Relaxed point defects in ZrO2 (P-3m1)

Each is one defect in a periodic cell, named by the atoms that it adds and removes. Nearby atoms may have rearranged, and its site needn't be the most stable one. Unless it was free, the lattice is the bulk crystal's, which may come from another functional.

One O vacancy (O35Zr18, charge +2), loosely relaxed in r2SCAN+rVV10:
53
Lattice="-9.785 0 0 -4.8925 -8.474 0 -4.8925 2.8247 9.1163" pbc="T T T"
Zr -9.791 -5.645 0.15
Zr -8.157 -2.825 0.147
Zr -6.532 0.007 0.139
Zr -11.415 -2.828 0.155
Zr -4.889 -2.841 0.19
Zr -3.246 0.01 0.172
O -11.559 -6.47 0.826
O -3.216 -3.954 0.84
O -8.336 -0.877 0.809
O -1.442 -0.883 0.819
O -8.025 -6.464 0.851
O -6.569 -3.94 0.855
O -9.783 -3.766 1.085
O -4.896 -0.934 1.098
O -11.442 -4.725 3.59
O -8.123 -4.724 3.585
O -13.065 -1.872 3.62
O -9.782 -1.852 3.59
O -6.498 -1.87 3.623
O -4.891 0.913 3.622
O -14.674 -4.694 3.684
O -11.426 0.931 3.684
O -8.136 0.93 3.693
Zr -9.781 -5.649 4.477
Zr -11.411 -2.826 4.492
Zr -8.153 -2.828 4.483
Zr -16.31 -5.65 4.628
Zr -13.042 -5.651 4.635
Zr -9.783 -0.004 4.636
Zr -14.675 -2.82 4.666
Zr -13.049 -0.004 4.665
Zr -6.514 -0.005 4.671
O -9.781 -3.771 5.493
O -14.678 -6.591 5.582
O -11.361 -6.56 5.585
O -8.2 -6.561 5.582
O -12.995 -3.743 5.578
O -6.571 -3.744 5.579
O -11.411 -0.998 5.581
O -8.155 -1.003 5.584
O -4.887 -0.944 5.579
O -16.108 -1.767 8.041
O -14.679 0.705 8.038
O -17.96 -4.69 8.093
O -11.395 -4.686 8.113
O -9.788 -1.912 8.132
O -13.236 -1.777 8.05
O -14.668 -4.735 8.319
O -11.381 0.945 8.326
O -8.182 0.956 8.339
Zr -7.955 -2.709 8.538
Zr -4.893 2.601 8.513
Zr -11.609 -2.712 8.572

One O vacancy (O35Zr18), relaxed in r2SCAN+rVV10:
53
Lattice="-9.785 0 0 -4.8925 -8.474 0 -4.8925 2.8247 9.1163" pbc="T T T"
Zr -4.895 -2.821 0.078
Zr -6.526 0.002 0.09
Zr -3.262 0.002 0.09
O -8.133 -6.557 0.939
O -9.793 -3.763 0.934
O -6.547 -3.802 0.933
O -1.594 -0.961 0.949
O -11.415 -6.565 0.98
O -3.228 -3.775 0.964
O -8.189 -0.955 0.961
O -4.887 -0.946 1.041
O -14.663 -4.697 3.599
O -11.42 -4.713 3.592
O -8.156 -4.702 3.585
O -13.056 -1.878 3.603
O -9.778 -1.883 3.588
O -6.514 -1.882 3.608
O -11.423 0.929 3.592
O -8.145 0.944 3.602
O -4.889 0.932 3.603
Zr -9.782 -5.649 4.535
Zr -6.521 -5.65 4.522
Zr -11.413 -2.825 4.519
Zr -8.152 -2.825 4.549
Zr -9.782 -0.001 4.546
Zr -13.044 -5.649 4.573
Zr -14.675 -2.825 4.584
Zr -13.044 0 4.581
Zr -6.521 0 4.57
O -14.685 -6.592 5.496
O -11.406 -6.587 5.516
O -8.149 -6.58 5.503
O -13.032 -3.762 5.519
O -9.788 -3.767 5.503
O -6.527 -3.777 5.507
O -11.407 -0.951 5.51
O -8.157 -0.944 5.512
O -4.892 -0.94 5.526
O -16.297 -1.898 8.112
O -13.088 -1.868 8.093
O -14.665 0.919 8.095
O -17.918 -4.709 8.192
O -14.68 -4.74 8.21
O -11.427 -4.728 8.16
O -9.763 -1.871 8.178
O -11.391 0.96 8.209
O -8.18 0.957 8.201
Zr -9.784 -5.658 9.048
Zr -11.423 -2.818 8.988
Zr -14.679 -2.82 9.081
Zr -8.144 -2.817 9.109
Zr -13.055 -0.002 9.088
Zr -6.518 -0.002 9.078

One O vacancy (O35Zr18, charge -2), loosely relaxed in r2SCAN+rVV10:
53
Lattice="-9.785 0 0 -4.8925 -8.474 0 -4.8925 2.8247 9.1163" pbc="T T T"
Zr -11.324 -8.405 0.036
Zr -9.684 -5.577 0.005
Zr -14.578 -8.359 0.123
Zr -6.379 -5.608 0.058
Zr -4.796 -2.767 0.092
Zr -12.981 -5.606 0.33
O -9.656 -3.673 0.938
O -8.056 -6.55 0.98
O -6.482 -3.675 0.957
O -8.042 -0.94 0.957
O -4.785 -0.863 0.984
O -1.553 -0.893 0.976
O -11.216 -6.595 1.061
O -3.146 -3.593 1.055
O -11.376 -4.694 3.433
O -14.94 -4.651 3.501
O -8.272 0.679 3.508
O -8.241 -4.742 3.617
O -6.621 -1.967 3.64
O -13.154 -1.901 3.622
O -9.848 -1.926 3.646
O -11.51 0.861 3.644
O -4.942 0.853 3.606
Zr -13.171 -5.73 3.922
Zr -9.898 -5.706 4.547
Zr -11.514 -2.899 4.512
Zr -6.62 -0.061 4.541
Zr -6.617 -5.703 4.567
Zr -14.769 -2.904 4.636
Zr -8.246 -2.884 4.604
Zr -3.349 -0.062 4.578
Zr -9.861 -0.054 4.678
O -14.678 -6.579 5.331
O -11.598 -6.6 5.278
O -13.121 -3.94 5.29
O -8.255 -6.626 5.525
O -9.903 -3.84 5.522
O -11.503 -1.032 5.548
O -4.996 -0.996 5.544
O -6.619 -3.839 5.574
O -8.218 -1.002 5.581
O -14.588 -4.641 8.147
O -12.977 -1.849 8.106
O -14.602 1.011 8.107
O -11.283 1.011 8.134
O -11.328 -4.66 8.18
O -16.216 -1.846 8.245
O -8.073 0.992 8.156
O -17.836 -4.614 8.306
O -9.651 -1.814 8.305
Zr -12.964 0.057 9.005
Zr -12.943 -5.586 9.078
Zr -16.201 0.054 9.075

One O vacancy (O35Zr18, charge -1, atomic moments summing to 0.6 μB), loosely relaxed in r2SCAN+rVV10:
53
Lattice="-9.785 0 0 -4.8925 -8.474 0 -4.8925 2.8247 9.1163" pbc="T T T"
Zr -11.314 -8.405 0.025
Zr -9.684 -5.583 0.038
Zr -4.796 -2.764 0.099
Zr -9.679 0.042 0.133
Zr -12.947 -5.587 0.449
O -8.005 -6.523 0.902
O -9.648 -3.673 0.928
O -6.485 -3.738 0.866
O -8.045 -0.961 0.957
O -4.78 -0.868 0.992
O -1.561 -0.897 0.993
O -11.201 -6.603 1.09
O -3.152 -3.576 1.094
O -14.888 -4.651 3.488
O -11.378 -4.711 3.464
O -8.259 0.721 3.497
O -8.274 -4.737 3.609
O -6.616 -1.958 3.647
O -13.169 -1.906 3.622
O -9.847 -1.923 3.615
O -11.527 0.848 3.608
O -4.962 0.873 3.627
Zr -13.15 -5.714 4.042
Zr -6.621 -5.7 4.481
Zr -11.511 -2.887 4.475
Zr -9.894 -5.701 4.605
Zr -8.25 -2.881 4.596
Zr -9.872 -0.051 4.634
Zr -6.624 -0.057 4.563
Zr -3.36 -0.056 4.569
Zr -14.772 -2.898 4.654
O -14.705 -6.58 5.319
O -11.6 -6.602 5.34
O -13.109 -3.917 5.334
O -8.23 -6.623 5.52
O -6.623 -3.859 5.547
O -9.913 -3.81 5.532
O -11.5 -1.027 5.534
O -8.241 -0.988 5.564
O -5 -0.991 5.559
O -13.032 -1.835 8.049
O -14.618 1.032 8.123
O -11.274 1.021 8.145
O -11.269 -4.702 8.153
O -14.592 -4.649 8.167
O -8.076 0.984 8.17
O -16.261 -1.869 8.305
O -9.581 -1.852 8.31
O -17.872 -4.583 8.397
Zr -11.298 -2.769 8.886
Zr -12.956 0.051 9
Zr -12.943 -5.587 9.107
Zr -16.216 0.046 9.089

One O vacancy (O35Zr18, charge +1, atomic moments summing to 0.4 μB), loosely relaxed in r2SCAN+rVV10:
53
Lattice="-9.785 0 0 -4.8925 -8.474 0 -4.8925 2.8247 9.1163" pbc="T T T"
Zr -9.788 -5.655 0.122
Zr -11.415 -2.819 0.12
Zr -8.152 -2.816 0.12
Zr -4.894 -2.826 0.128
Zr -6.527 0.004 0.091
Zr -3.258 0.006 0.113
O -11.499 -6.534 0.914
O -8.079 -6.532 0.93
O -6.543 -3.859 0.929
O -3.237 -3.865 0.913
O -8.25 -0.895 0.902
O -1.527 -0.903 0.901
O -9.787 -3.763 1.053
O -4.894 -0.936 1.053
O -14.673 -4.691 3.62
O -11.423 -4.714 3.577
O -8.144 -4.712 3.571
O -13.059 -1.878 3.607
O -9.782 -1.876 3.582
O -6.505 -1.876 3.608
O -11.428 0.928 3.625
O -8.136 0.929 3.631
O -4.891 0.921 3.605
Zr -9.781 -5.65 4.502
Zr -11.413 -2.829 4.516
Zr -8.151 -2.829 4.51
Zr -16.304 -5.65 4.553
Zr -13.047 -5.65 4.563
Zr -14.676 -2.826 4.622
Zr -13.048 -0.004 4.618
Zr -9.783 -0.001 4.569
Zr -6.516 -0.005 4.619
O -14.678 -6.591 5.519
O -11.393 -6.571 5.529
O -8.169 -6.571 5.525
O -13.019 -3.763 5.532
O -9.781 -3.772 5.496
O -6.548 -3.766 5.529
O -11.407 -0.969 5.532
O -8.16 -0.971 5.534
O -4.888 -0.946 5.554
O -17.919 -4.713 8.084
O -11.431 -4.707 8.104
O -9.789 -1.869 8.119
O -16.21 -1.838 8.121
O -13.135 -1.835 8.134
O -14.669 0.829 8.11
O -14.671 -4.717 8.266
O -11.399 0.942 8.269
O -8.168 0.948 8.277
Zr -9.783 -5.744 8.765
Zr -11.498 -2.777 8.819
Zr -8.071 -2.777 8.792
